Relaxed surfaces of C17Si15 (P-42m)

Miller indices refer to the conventional cell with roughly a = 8.6 Å, c = 4.3 Å. A slab's termination, or an adsorbate's site, needn't be the most stable one. Unless it was free, the lattice is the bulk crystal's, which may come from another functional.

A (110) slab (34 C and 30 Si atoms), relaxed in r2SCAN with the first 32 atoms held:
64
Lattice="4.3121 0 0 0 12.2006 0 0 0 24.559" pbc="T T F"
C 3.216 1.516 9.924
Si 0 3.05 9.91
C 3.216 4.584 9.896
Si 4.297 6.1 9.857
C 3.216 7.616 9.896
Si 0 9.15 9.91
C 3.216 10.685 9.924
Si 4.297 0 9.963
C 1.096 3.036 11.444
Si 2.156 4.571 11.431
C 1.075 6.1 11.409
Si 2.156 7.629 11.431
C 1.096 9.164 11.444
Si 2.156 1.479 11.482
Si 2.156 10.722 11.482
C 0.961 0 11.599
C 0 0 12.96
C 3.351 1.362 12.96
Si 0.015 2.997 12.96
C 3.237 4.549 12.96
Si 0 6.1 12.96
C 3.237 7.652 12.96
Si 0.015 9.203 12.96
C 3.351 10.839 12.96
C 0.961 0 14.322
Si 2.156 1.479 14.439
Si 2.156 10.722 14.439
C 1.096 3.036 14.476
Si 2.156 4.571 14.489
C 1.075 6.1 14.512
Si 2.156 7.629 14.489
C 1.096 9.164 14.476
C 3.296 1.585 6.833
C 3.296 10.616 6.833
C 3.445 4.824 7.012
C 3.445 7.377 7.012
Si 4.121 0 7.051
Si 4.151 3.147 7.081
Si 4.151 9.054 7.081
C 4.113 6.1 7.304
C 0.992 6.1 8.234
Si 2.182 1.53 8.319
Si 2.143 4.618 8.305
Si 2.143 7.583 8.305
Si 2.182 10.671 8.319
C 1.108 0 8.378
C 1.143 3.06 8.353
C 1.143 9.14 8.353
Si 4.298 0 15.999
C 3.238 1.515 16.012
C 3.238 10.685 16.012
Si 0.009 3.035 16.066
C 3.266 4.569 16.051
Si 0.012 6.1 16.102
C 3.266 7.632 16.051
Si 0.009 9.165 16.066
Si 1.939 1.519 17.301
Si 1.954 4.566 17.343
Si 1.954 7.635 17.343
Si 1.939 10.681 17.301
C 1.07 0 17.493
C 1.09 3.041 17.569
C 1.114 6.1 17.588
C 1.09 9.159 17.569

A (110) slab (34 C and 30 Si atoms), relaxed in r2SCAN:
64
Lattice="4.3121 0 0 0 12.2006 0 0 0 25.9206" pbc="T T F"
C 3.27 7.352 6.965
Si 3.934 9.02 7.164
Si 4.287 5.858 7.282
C 3.962 4.06 7.482
C 1.173 0.013 8.215
C 0.868 3.364 8.298
C 1.103 9.102 8.323
Si 2.182 10.632 8.276
Si 1.836 1.665 8.36
Si 2.179 7.523 8.451
Si 2.314 4.585 8.552
C 1.094 6.089 8.717
Si 0.002 0.036 9.687
C 3.183 1.665 9.741
C 3.266 10.656 9.816
Si 0.038 9.101 9.91
Si 4.298 3.19 9.961
C 3.383 7.477 9.989
C 3.376 4.793 10.105
C 0.027 6.11 10.079
C 1.053 0.045 11.326
Si 2.164 10.721 11.336
Si 2.148 1.561 11.36
C 1.108 3.098 11.44
C 0.975 6.139 11.402
C 1.129 9.168 11.408
Si 2.158 4.664 11.506
Si 2.18 7.607 11.451
Si 4.306 0.038 12.892
C 3.226 1.552 12.894
Si 0.008 9.186 12.939
C 3.222 10.723 12.87
Si 0.008 3.086 12.981
Si 4.306 6.138 13.028
C 3.226 7.652 13.026
C 3.222 4.623 13.05
Si 2.158 10.764 14.414
C 0.975 0.039 14.519
Si 2.18 1.507 14.469
C 1.129 3.067 14.512
C 1.108 9.198 14.48
Si 2.164 4.621 14.584
C 1.053 6.146 14.595
Si 2.148 7.661 14.561
C 0.027 0.01 15.842
C 3.376 10.894 15.815
C 3.383 1.376 15.931
Si 0.038 3.001 16.01
Si 4.298 9.29 15.96
C 3.266 4.556 16.105
Si 0.002 6.136 16.233
C 3.183 7.765 16.18
C 1.094 12.189 17.203
Si 2.314 10.686 17.369
Si 2.179 1.422 17.47
C 1.103 3.002 17.597
Si 2.182 4.532 17.644
Si 1.836 7.765 17.561
C 0.868 9.464 17.622
C 1.173 6.113 17.706
C 3.962 10.16 18.439
Si 4.287 11.959 18.638
Si 3.934 2.92 18.757
C 3.27 1.251 18.955

A (201) slab (68 C and 60 Si atoms), relaxed in r2SCAN with the first 64 atoms held:
128
Lattice="8.6271 0 0 0 12.1986 0 0 0 24.6047" pbc="T T F"
C 3.216 1.534 9.941
Si 0 3.094 9.91
C 3.219 4.562 9.941
C 7.552 1.547 9.957
Si 4.314 3.052 9.952
C 7.664 4.737 9.957
C 0 6.097 9.956
Si 4.314 6.097 9.956
C 7.664 7.458 9.955
C 3.219 7.633 9.971
Si 0 9.1 10.002
Si 4.314 9.143 9.96
C 7.552 10.647 9.955
C 3.216 10.66 9.971
Si 0 12.197 9.956
Si 4.314 12.197 9.956
C 0.963 6.096 11.316
Si 2.119 4.588 11.444
Si 2.151 1.522 11.481
Si 6.476 1.522 11.481
C 1.075 3.046 11.456
C 5.411 3.062 11.469
Si 6.508 4.609 11.465
C 5.408 6.112 11.491
Si 2.091 7.622 11.481
Si 6.536 7.622 11.481
C 5.408 9.131 11.47
Si 6.508 10.634 11.497
Si 2.119 10.655 11.518
C 1.075 12.197 11.505
C 5.411 12.181 11.492
C 0.963 9.147 11.645
C 3.216 1.51 13.021
C 7.552 1.497 13.004
Si 0 3.047 13.006
Si 4.314 3.047 13.006
C 3.216 4.583 12.99
C 7.552 4.596 13.007
Si 0 6.143 12.959
Si 4.314 6.1 13.002
C 3.219 7.611 12.991
C 7.664 7.786 13.007
C 0 9.146 13.006
Si 4.314 9.146 13.006
C 7.664 10.506 13.005
C 3.219 10.681 13.021
Si 4.314 12.191 13.01
Si 0 12.149 13.052
C 0.963 9.144 14.366
Si 6.508 1.484 14.546
C 5.411 3.031 14.542
Si 2.151 4.571 14.531
Si 6.476 4.571 14.531
C 1.075 6.095 14.506
C 5.411 6.111 14.519
Si 2.119 7.637 14.493
Si 6.508 7.658 14.515
C 5.408 9.161 14.541
Si 2.091 10.67 14.531
Si 6.536 10.67 14.531
C 5.408 12.18 14.52
Si 2.119 1.505 14.568
C 1.075 3.047 14.555
C 0.963 12.196 14.695
C 3.279 1.527 6.859
C 3.197 4.595 6.901
C 7.64 7.543 6.86
C 3.193 7.61 6.93
C 3.274 10.656 6.892
C 7.624 10.729 6.864
Si 8.476 0.096 7.13
C 7.765 1.765 7.06
Si 4.08 3.074 7.12
C 7.786 4.324 7.066
Si 4.075 6.101 7.12
Si 4.102 9.117 7.133
Si 8.44 9.141 7.095
Si 4.121 12.193 7.1
Si 8.501 5.998 7.188
C 8.443 3.044 7.356
Si 2.156 1.53 8.329
C 1.021 3.042 8.274
Si 6.507 10.675 8.347
C 5.444 0.008 8.377
Si 6.483 1.567 8.369
C 5.407 3.073 8.411
Si 2.101 4.588 8.395
Si 6.509 4.569 8.384
C 5.429 6.084 8.363
Si 2.115 7.607 8.435
Si 6.542 7.57 8.361
C 5.463 9.117 8.39
C 1.09 9.15 8.441
Si 2.169 10.66 8.375
C 1.137 12.193 8.42
C 1.011 6.101 8.636
C 8.589 12.195 16.036
C 7.692 1.344 16.079
C 3.281 1.513 16.111
Si 0.021 2.997 16.14
Si 4.355 3.032 16.141
C 7.593 4.55 16.084
C 3.283 4.567 16.094
Si 0.02 6.095 16.105
Si 4.336 6.111 16.118
C 3.258 7.642 16.068
C 7.591 7.64 16.072
Si 0.005 9.194 16.052
Si 4.346 9.157 16.129
C 3.258 10.66 16.086
C 7.69 10.847 16.068
Si 4.337 12.18 16.13
C 0.961 0 17.245
Si 1.901 1.501 17.326
Si 1.943 7.628 17.348
Si 1.879 10.685 17.289
Si 6.346 1.464 17.369
Si 1.965 4.568 17.381
Si 6.3 4.572 17.382
Si 6.306 7.627 17.373
Si 6.354 10.717 17.359
C 1.108 3.043 17.634
C 5.511 3.011 17.582
C 1.106 6.096 17.601
C 5.436 6.103 17.609
C 1.072 9.147 17.557
C 5.504 9.179 17.568
C 5.418 12.186 17.624

A (221) slab (85 C and 75 Si atoms), relaxed in r2SCAN with the first 46 atoms held:
160
Lattice="12.2006 0 0 6.1003 10.5637 0 0 0 24.5421" pbc="T T F"
Si 6.1 1.716 10.208
Si 3.05 1.759 10.174
Si 9.15 1.759 10.174
Si 4.571 4.398 10.177
Si 7.629 4.398 10.177
Si 6.1 7.041 10.174
C 12.201 7.041 10.174
Si 9.203 7.053 10.182
Si 15.198 7.053 10.182
Si 7.629 9.684 10.17
Si 10.722 9.655 10.212
Si 13.679 9.655 10.212
Si 16.772 9.684 10.17
C 12.201 7.039 11.84
C 12.201 1.772 12.018
C 4.584 4.377 12.042
C 7.616 4.377 12.042
C 10.685 4.393 12.02
C 13.716 4.393 12.02
C 9.164 7.06 12.044
C 15.237 7.06 12.044
C 7.652 9.683 12.043
C 16.749 9.683 12.043
C 6.1 1.569 12.107
C 3.064 1.768 12.059
C 9.136 1.768 12.059
C 6.1 7.023 12.062
C 10.839 9.777 12.109
C 13.562 9.777 12.109
Si 12.201 5.298 12.612
Si 10.722 7.947 12.626
Si 13.679 7.947 12.626
Si 3.103 0.01 12.673
Si 9.097 0.01 12.673
Si 1.529 2.641 12.661
Si 4.622 2.612 12.702
Si 7.579 2.612 12.702
Si 10.671 2.641 12.661
Si 6.1 5.237 12.699
Si 3.05 5.28 12.664
Si 9.15 5.28 12.664
Si 7.629 7.918 12.667
Si 16.772 7.918 12.667
Si 6.1 10.561 12.664
C 12.201 10.561 12.664
C 12.201 10.56 14.33
C 3.025 4.511 6.823
C 9.176 4.511 6.823
C 6.1 4.468 6.882
C 12.201 9.714 6.913
C 6.1 9.777 6.949
C 9.105 9.794 6.92
C 15.296 9.794 6.92
Si 4.573 5.375 7.039
Si 7.627 5.375 7.039
Si 4.559 0.032 7.054
Si 7.642 0.032 7.054
C 1.285 2.023 7.232
C 10.916 2.023 7.232
Si 1.472 0.159 7.301
Si 10.728 0.159 7.301
C 12.201 2.668 7.255
Si 10.667 5.27 7.373
Si 13.734 5.27 7.373
Si 2.953 2.905 7.725
Si 9.247 2.905 7.725
Si 6.1 2.878 7.83
Si 6.1 8.21 7.843
Si 9.148 8.214 7.844
Si 15.253 8.214 7.844
C 4.529 1.709 7.858
C 7.671 1.709 7.858
C 12.201 4.1 7.856
C 4.57 7.02 7.875
C 7.63 7.02 7.875
Si 12.201 8.163 7.877
C 10.705 6.999 7.959
C 13.696 6.999 7.959
C 4.584 0.971 9.448
C 7.617 0.971 9.448
C 4.538 6.252 9.447
C 7.663 6.252 9.447
C 1.544 0.853 9.49
C 10.657 0.853 9.49
C 12.201 3.657 9.452
C 10.852 6.378 9.54
C 13.549 6.378 9.54
C 3.012 3.502 9.554
C 6.1 3.472 9.638
C 9.189 3.502 9.554
C 6.1 8.759 9.643
C 9.171 8.783 9.65
C 15.23 8.783 9.65
C 12.201 8.576 9.696
Si 12.201 1.763 10.029
Si 10.69 4.45 10.13
Si 13.711 4.45 10.13
C 3.059 0.03 14.549
C 9.141 0.03 14.549
C 12.201 5.307 14.541
C 4.58 7.897 14.546
C 7.621 7.897 14.546
C 10.687 7.903 14.506
C 13.714 7.903 14.506
C 1.562 2.645 14.582
C 10.638 2.645 14.582
C 4.732 2.732 14.572
C 7.469 2.732 14.572
C 6.1 5.088 14.562
C 3.061 5.282 14.566
C 9.14 5.282 14.566
C 6.1 10.552 14.578
C 6.1 3.508 15.036
Si 4.63 0.906 15.114
Si 7.571 0.906 15.114
Si 12.201 3.535 15.143
Si 9.163 8.807 15.127
Si 12.201 8.812 15.066
Si 15.238 8.807 15.127
Si 1.53 0.871 15.224
Si 10.671 0.871 15.224
Si 3.122 3.536 15.222
Si 9.078 3.536 15.222
Si 4.609 6.118 15.163
Si 7.592 6.118 15.163
Si 10.662 6.163 15.205
Si 13.739 6.163 15.205
Si 6.1 8.777 15.173
C 6.1 3.501 16.553
C 4.611 0.899 17.022
C 7.59 0.899 17.022
C 9.173 8.811 17.017
C 12.201 8.783 16.992
C 15.228 8.811 17.017
C 10.621 6.201 17.136
C 13.78 6.201 17.136
C 4.808 6.284 17.088
C 7.393 6.284 17.088
C 6.1 7.038 17.148
C 6.1 8.529 17.083
C 1.541 0.824 17.168
C 10.66 0.824 17.168
C 3.146 3.548 17.173
C 9.055 3.548 17.173
C 12.201 3.531 17.166
Si 10.691 9.708 17.278
Si 13.71 9.708 17.278
Si 12.201 1.706 17.371
Si 10.607 4.432 17.382
Si 13.794 4.432 17.382
Si 6.1 1.91 17.568
Si 4.824 4.408 17.565
Si 7.376 4.408 17.565
Si 9.03 7.093 17.76
Si 15.371 7.093 17.76
Si 7.618 9.546 17.766
Si 16.783 9.546 17.766
Si 3.141 1.729 17.948
Si 9.059 1.729 17.948
Si 12.201 7.087 17.969

A (100) slab (68 C and 60 Si atoms), relaxed in r2SCAN with the first 72 atoms held:
128
Lattice="4.3121 0 0 0 17.2542 0 0 0 30.9742" pbc="T T F"
C 1.096 1.075 11.154
C 3.237 3.216 11.151
C 1.075 5.411 11.151
C 3.216 7.552 11.154
C 1.096 9.702 11.154
C 3.237 11.843 11.151
C 1.075 14.038 11.151
C 3.216 16.179 11.154
Si 0 0 12.249
Si 2.156 2.151 12.249
Si 0 4.314 12.249
Si 2.156 6.476 12.249
Si 0 8.627 12.249
Si 2.156 10.778 12.249
Si 0 12.941 12.249
Si 2.156 15.103 12.249
C 3.216 1.075 13.343
C 1.075 3.216 13.346
C 3.237 5.411 13.346
C 1.096 7.552 13.343
C 3.216 9.702 13.343
C 1.075 11.843 13.346
C 3.237 14.038 13.346
C 1.096 16.179 13.343
Si 4.297 2.119 14.443
Si 2.156 4.314 14.411
Si 0.015 6.508 14.443
Si 4.297 10.746 14.443
Si 2.156 12.941 14.411
Si 0.015 15.135 14.443
Si 2.156 0 14.471
Si 2.156 8.627 14.471
C 3.216 3.219 15.487
C 1.096 5.408 15.487
C 3.216 11.846 15.487
C 1.096 14.035 15.487
C 0.961 0.963 15.599
C 3.351 7.664 15.599
C 0.961 9.59 15.599
C 3.351 16.291 15.599
C 0 0 16.562
Si 2.156 2.091 16.562
Si 0 4.314 16.562
Si 2.156 6.536 16.562
C 0 8.627 16.562
Si 2.156 10.718 16.562
Si 0 12.941 16.562
Si 2.156 15.163 16.562
C 3.351 0.963 17.525
C 0.961 7.664 17.525
C 3.351 9.59 17.525
C 0.961 16.291 17.525
C 1.096 3.219 17.637
C 3.216 5.408 17.637
C 1.096 11.846 17.637
C 3.216 14.035 17.637
Si 2.156 0 18.653
Si 0.015 2.119 18.681
Si 2.156 4.314 18.713
Si 4.297 6.508 18.681
Si 2.156 8.627 18.653
Si 0.015 10.746 18.681
Si 2.156 12.941 18.713
Si 4.297 15.135 18.681
C 1.096 1.075 19.781
C 3.237 3.216 19.778
C 1.075 5.411 19.778
C 3.216 7.552 19.781
C 1.096 9.702 19.781
C 3.237 11.843 19.778
C 1.075 14.038 19.778
C 3.216 16.179 19.781
C 2.209 0.544 6.922
C 2.103 8.083 6.922
C 2.628 12.436 6.987
C 1.684 13.445 6.987
C 1.224 9.077 7.232
C 3.089 16.804 7.232
Si 2.503 2.183 7.825
Si 0 4.314 7.82
Si 1.81 6.444 7.825
Si 2.108 10.718 7.78
Si 0 12.941 7.791
Si 2.204 15.163 7.78
C 0.189 8.744 8.257
C 4.123 17.137 8.257
C 1.166 3.179 8.891
C 3.146 5.448 8.891
C 3.389 9.623 8.868
C 0.923 16.258 8.868
C 3.459 1.006 9.042
C 0.854 7.621 9.042
C 1.028 11.785 8.965
C 3.284 14.096 8.965
Si 2.14 0.01 10.039
Si 2.156 4.314 10.02
Si 2.172 8.617 10.039
Si 2.156 12.941 10.024
Si 0.1 2.173 10.075
Si 4.212 6.455 10.075
Si 0.01 10.761 10.087
Si 4.302 15.12 10.087
Si 2.21 2.133 20.859
Si 0 4.314 20.883
Si 2.102 6.494 20.859
Si 4.305 8.634 20.891
Si 2.151 10.775 20.89
Si 0 12.941 20.862
Si 2.161 15.106 20.89
Si 0.007 17.248 20.891
C 1.182 3.205 21.916
C 3.13 5.422 21.916
C 3.281 1.103 22.018
C 1.031 7.524 22.018
C 3.224 9.7 21.984
C 1.064 11.86 21.958
C 3.248 14.021 21.958
C 1.088 16.181 21.984
Si 2.076 0.116 23.096
Si 0.205 2.117 23.072
Si 2.156 4.314 23.104
Si 4.108 6.51 23.072
Si 2.236 8.511 23.096
Si 4.225 10.865 23.097
Si 2.156 12.941 23.061
Si 0.087 15.016 23.097
C 3.859 3.795 23.9
C 0.453 4.832 23.9

A (110) slab (68 C and 60 Si atoms), relaxed in r2SCAN:
128
Lattice="4.3121 0 0 0 24.4011 0 0 0 25.9206" pbc="T T F"
C 3.203 22.773 6.801
C 3.215 1.508 6.861
C 3.279 17.838 6.981
C 3.413 19.495 7.016
Si 4.085 21.209 6.955
Si 4.041 24.337 7.056
Si 3.882 3.125 7.22
C 0.027 18.438 7.493
Si 2.071 1.485 8.309
C 1.209 6.04 8.298
C 1.145 9.146 8.347
C 1.183 15.306 8.283
Si 2.179 16.821 8.307
C 1.044 21.295 8.334
Si 2.107 22.831 8.298
C 1.039 3.033 8.35
Si 2.193 4.52 8.374
C 1.124 12.211 8.419
C 1.087 18.343 8.45
C 1.032 24.345 8.373
Si 2.005 7.606 8.548
Si 2.168 19.835 8.468
Si 1.981 10.679 8.618
Si 1.986 13.75 8.57
Si 0.087 6.05 9.797
C 3.327 7.595 9.85
Si 0.057 9.149 9.841
Si 0.08 15.269 9.798
C 3.162 1.473 9.901
C 3.289 4.527 9.911
C 3.285 10.68 9.906
Si 0.028 12.207 9.901
C 3.292 13.74 9.875
C 3.283 16.794 9.862
Si 4.295 21.362 9.936
C 3.162 22.855 9.897
Si 4.308 2.989 9.952
Si 0.014 18.295 9.992
C 3.252 19.825 9.964
Si 4.248 24.37 9.961
C 1.125 3 11.449
Si 2.194 4.558 11.429
C 1.119 6.077 11.411
Si 2.215 7.612 11.424
C 1.148 9.151 11.43
C 1.134 15.23 11.42
Si 2.208 16.734 11.418
C 1.1 21.36 11.45
Si 2.152 1.445 11.481
Si 2.198 10.716 11.486
Si 2.203 13.675 11.47
C 1.128 18.287 11.458
Si 2.169 19.828 11.467
Si 2.143 22.914 11.477
C 0.996 12.199 11.584
C 0.94 24.377 11.593
C 3.351 1.328 12.96
Si 0.03 2.972 12.96
C 3.273 4.521 12.96
Si 0.057 6.08 12.96
C 3.298 7.634 12.96
Si 0.082 9.189 12.96
C 3.411 10.834 12.96
C 0.053 12.198 12.96
C 3.404 13.555 12.96
Si 0.076 15.183 12.96
C 3.283 16.731 12.96
Si 0.031 18.274 12.96
C 3.266 19.847 12.96
Si 0.011 21.402 12.96
C 3.338 23.03 12.96
C 4.293 24.38 12.96
C 0.996 12.199 14.337
C 0.94 24.377 14.327
Si 2.152 1.445 14.44
Si 2.198 10.716 14.434
Si 2.143 22.914 14.444
C 1.125 3 14.471
Si 2.194 4.558 14.492
C 1.119 6.077 14.509
Si 2.215 7.612 14.496
C 1.148 9.151 14.49
Si 2.203 13.675 14.451
C 1.134 15.23 14.5
Si 2.208 16.734 14.502
C 1.128 18.287 14.462
Si 2.169 19.828 14.453
C 1.1 21.36 14.471
Si 0.014 18.295 15.929
C 3.162 1.473 16.019
Si 4.308 2.989 15.969
C 3.289 4.527 16.01
C 3.285 10.68 16.015
Si 0.028 12.207 16.02
C 3.292 13.74 16.046
C 3.252 19.825 15.956
Si 4.295 21.362 15.984
C 3.162 22.855 16.024
Si 4.248 24.37 15.96
Si 0.087 6.05 16.124
C 3.327 7.595 16.071
Si 0.057 9.149 16.079
Si 0.08 15.269 16.123
C 3.283 16.794 16.059
Si 1.981 10.679 17.303
Si 2.005 7.606 17.372
Si 1.986 13.75 17.35
Si 2.193 4.52 17.546
C 1.124 12.211 17.501
C 1.087 18.343 17.471
Si 2.168 19.835 17.453
C 1.032 24.345 17.548
Si 2.071 1.485 17.612
C 1.039 3.033 17.57
C 1.209 6.04 17.622
C 1.145 9.146 17.574
C 1.183 15.306 17.637
Si 2.179 16.821 17.614
C 1.044 21.295 17.586
Si 2.107 22.831 17.622
C 0.027 18.438 18.428
Si 3.882 3.125 18.7
C 3.279 17.838 18.939
C 3.413 19.495 18.904
Si 4.041 24.337 18.864
Si 4.085 21.209 18.966
C 3.215 1.508 19.06
C 3.203 22.773 19.119
